Relaxed structures: P63/mmc LaSeF(10-10) on R-3m LiRhO2(10-14)

2 cells of LaSeF(10-10) on 4 of LiRhO2(10-14), with [1-210] along [4-40-1]; the film is strained by +3.8% and −1.1% in the plane and −0.5% along its normal. The learned potential PET-MAD placed the film on the substrate, for up to three pairs of terminations. DFT then relaxed up to 6 Å on each side of the interface, with the rest of the substrate held and the rest of the film rigid, and the same atoms of each slab alone.

The interface (20 F, 20 La, 36 Li, 72 O, 36 Rh and 20 Se atoms), relaxed in r2SCAN+rVV10:
204
Lattice="6.0686 5.8283 0 -6.0686 5.8283 0 0 0 50.4" pbc="T T F"
Rh -0.005 1.934 6.655
O -1.521 3.357 6.716
O 1.513 3.357 6.716
Li -3.038 4.983 6.699
Li -0.004 4.983 6.699
Li 3.031 4.983 6.699
O -4.555 6.414 6.7
O -1.521 6.414 6.7
O 1.513 6.414 6.7
O 4.547 6.414 6.7
Rh -3.039 7.762 6.655
Rh -0.005 7.762 6.655
Rh 3.03 7.762 6.655
O -1.521 9.185 6.716
O 1.513 9.185 6.716
Li -0.004 10.811 6.699
O 0 2.118 8.632
O -3.035 7.946 8.632
O 0 7.946 8.632
O 3.034 7.946 8.632
Li -4.563 6.385 8.698
Li -1.529 6.385 8.698
Li 1.505 6.385 8.698
Li 4.54 6.385 8.698
Rh -1.518 3.495 8.756
Rh 1.516 3.495 8.756
O -3.034 4.878 8.819
O 0 4.878 8.819
O 3.034 4.878 8.819
Rh -1.518 9.323 8.756
Rh 1.516 9.323 8.756
O 0 10.707 8.819
O -1.516 3.695 10.843
O 1.519 3.695 10.843
O -1.516 9.523 10.843
O 1.519 9.523 10.843
Li -0.014 2.197 10.922
Rh -3.034 5.09 10.857
Rh 0 5.09 10.857
Rh 3.035 5.09 10.857
O -4.55 6.488 10.89
O -1.516 6.488 10.89
O 1.519 6.488 10.89
O 4.553 6.488 10.89
Li -3.048 8.025 10.922
Li -0.013 8.025 10.922
Li 3.021 8.025 10.922
Rh 0 10.919 10.857
Li -1.517 3.758 12.947
Li 1.517 3.758 12.947
O -3.034 5.278 12.9
O 0 5.278 12.9
O 3.034 5.278 12.9
Rh -4.551 6.672 12.947
Rh -1.517 6.672 12.947
Rh 1.517 6.672 12.947
Rh 4.551 6.672 12.947
Li -1.517 9.586 12.947
Li 1.517 9.586 12.947
O 0 11.107 12.9
O 0 2.237 12.995
O -3.034 8.066 12.995
O 0 8.066 12.995
O 3.034 8.066 12.995
Rh 0 2.424 15.047
Li -3.034 5.338 15.047
Li 0 5.338 15.047
Li 3.034 5.338 15.047
O -4.551 6.858 15
O -1.517 6.858 15
O 1.517 6.858 15
O 4.552 6.858 15
Rh -3.034 8.252 15.047
Rh 0 8.252 15.047
Rh 3.034 8.252 15.047
Li 0 11.166 15.047
O -1.517 3.817 15.095
O 1.517 3.817 15.095
O -1.517 9.646 15.095
O 1.517 9.646 15.095
O 0 2.61 17.1
Rh -1.517 4.003 17.147
Rh 1.517 4.003 17.147
Li -4.551 6.917 17.147
Li -1.517 6.917 17.147
Li 1.517 6.917 17.147
Li 4.552 6.917 17.147
O -3.034 8.438 17.1
O 0 8.438 17.1
O 3.034 8.438 17.1
Rh -1.517 9.832 17.147
Rh 1.517 9.832 17.147
O -3.034 5.397 17.195
O 0 5.397 17.195
O 3.034 5.397 17.195
O 0 11.225 17.195
Li -0.009 2.637 19.175
O -1.515 4.191 19.199
O 1.523 4.192 19.2
Rh -3.038 5.586 19.243
Rh 0.006 5.585 19.235
Rh 3.043 5.589 19.246
Li -3.035 8.471 19.215
Li -0.004 8.478 19.211
Li 3.052 8.473 19.202
O -1.516 10.02 19.199
O 1.517 10.022 19.199
Rh -0.001 11.419 19.247
O -4.552 6.981 19.273
O -1.516 6.984 19.295
O 1.523 6.985 19.27
O 4.553 6.992 19.3
O -3.063 5.786 21.285
O 0.022 5.774 21.254
O 3.068 5.789 21.286
Rh 1.555 7.159 21.343
Li 1.497 9.993 21.336
O 0 11.628 21.28
Li 1.647 4.18 21.368
Rh -1.525 7.138 21.352
Rh -4.559 7.198 21.363
Rh 4.559 7.188 21.389
O 0.011 8.542 21.413
Li -1.563 10.024 21.405
O -0.007 2.75 21.537
Li -1.559 4.261 21.479
O -3.017 8.538 21.506
O 3.038 8.569 21.539
Li 0.339 5.564 23.111
Li -3.462 5.674 23.245
Li 5.824 5.705 23.243
O -1.476 1.47 23.421
O 1.487 1.503 23.367
O 1.573 4.22 23.437
O -1.552 7.174 23.401
O 1.603 7.192 23.369
Rh -0.008 8.516 23.409
O 1.448 9.939 23.418
O -1.43 9.973 23.444
Rh 0.036 2.908 23.524
O -1.478 4.318 23.563
Li 2.999 5.61 23.565
Rh -3.012 8.696 23.628
Rh 3.107 8.665 23.63
F -3.655 5.772 25.133
F -0.118 7.901 25.369
La -1.508 5.956 25.562
La 1.007 9.829 25.751
Se -2.309 2.9 26.21
Se 3.264 3.197 26.263
Se 0.875 5.963 27.247
Se 0.447 0.466 27.285
F -2.282 6.014 28.01
La 3.702 6.131 28.127
F 0.741 9.069 28.101
La 0.793 3.187 28.173
F -1.044 1.97 29.34
La -0.734 7.51 29.295
F 2.456 4.489 29.364
La -3.892 4.753 29.358
Se 2.187 7.574 30.54
Se -0.78 4.708 30.578
Se -3.843 7.562 30.55
Se -0.776 10.519 30.555
F -3.841 4.681 31.748
F -0.807 7.595 31.748
La -0.803 1.766 31.754
La 2.231 4.68 31.754
F 0.71 3.228 32.961
La -2.322 6.138 32.955
F 3.745 6.142 32.961
La 0.712 9.052 32.955
Se -2.319 3.224 34.167
Se -5.353 6.138 34.168
Se 0.716 6.138 34.167
Se -2.318 9.052 34.168
La 0.714 3.223 35.378
F -2.324 6.138 35.372
La 3.749 6.137 35.378
F 0.71 9.052 35.372
F -0.807 1.77 36.585
La -3.839 4.681 36.579
F 2.227 4.685 36.585
La -0.805 7.595 36.579
Se -0.813 4.687 37.787
Se -3.833 7.587 37.789
Se 2.221 7.601 37.787
Se -0.799 10.502 37.789
La -0.804 1.773 39.006
F -3.845 4.685 38.991
La 2.231 4.687 39.006
F -0.81 7.599 38.991
F 0.716 3.226 40.202
La -2.33 6.141 40.222
F 3.75 6.141 40.202
La 0.704 9.055 40.222
Se -2.301 3.269 41.395
Se -5.374 6.106 41.397
Se 0.734 6.183 41.395
Se -2.34 9.02 41.397
La 0.705 3.222 42.555
La 3.74 6.136 42.555
F -0.815 1.766 43.756
F 2.22 4.681 43.756

The strained slab of P63/mmc LaSeF(10-10) alone (20 F, 20 La and 20 Se atoms), relaxed in r2SCAN+rVV10:
60
Lattice="6.0686 5.8283 0 -6.0686 5.8283 0 0 0 33.6" pbc="T T F"
F -3.838 4.676 7.21
F -0.805 7.591 7.21
La -2.319 6.141 8.42
La 0.714 9.056 8.419
Se -2.32 3.193 9.544
Se 0.713 6.107 9.544
Se -5.329 6.193 9.546
Se -2.293 9.107 9.545
La 0.727 3.238 10.765
F -2.309 6.15 10.76
La 3.763 6.151 10.765
F 0.726 9.062 10.759
F -0.79 1.781 11.971
La -3.825 4.692 11.965
F 2.245 4.695 11.971
La -0.79 7.606 11.965
Se -0.784 4.688 13.166
Se -3.829 7.614 13.167
Se 2.25 7.601 13.166
Se -0.795 10.528 13.167
La -0.786 1.78 14.387
F -3.825 4.695 14.381
La 2.248 4.694 14.387
F -0.791 7.609 14.381
F 0.727 3.241 15.594
La -2.306 6.152 15.588
F 3.761 6.156 15.594
La 0.729 9.066 15.588
Se -2.302 3.238 16.799
Se -5.336 6.152 16.8
Se 0.732 6.152 16.799
Se -2.302 9.066 16.8
La 0.731 3.237 18.011
F -2.308 6.152 18.005
La 3.765 6.151 18.011
F 0.727 9.066 18.005
F -0.79 1.784 19.217
La -3.823 4.694 19.212
F 2.244 4.699 19.217
La -0.788 7.609 19.212
Se -0.797 4.701 20.42
Se -3.817 7.601 20.421
Se 2.238 7.615 20.42
Se -0.782 10.515 20.421
La -0.787 1.787 21.639
F -3.828 4.699 21.624
La 2.247 4.701 21.639
F -0.794 7.613 21.624
F 0.732 3.24 22.835
F 3.767 6.154 22.835
La -2.313 6.155 22.855
La 0.721 9.069 22.855
Se -2.284 3.283 24.028
Se -5.357 6.12 24.029
Se 0.75 6.197 24.028
Se -2.323 9.034 24.029
La 0.722 3.236 25.187
La 3.756 6.15 25.187
F -0.798 1.78 26.389
F 2.236 4.694 26.389
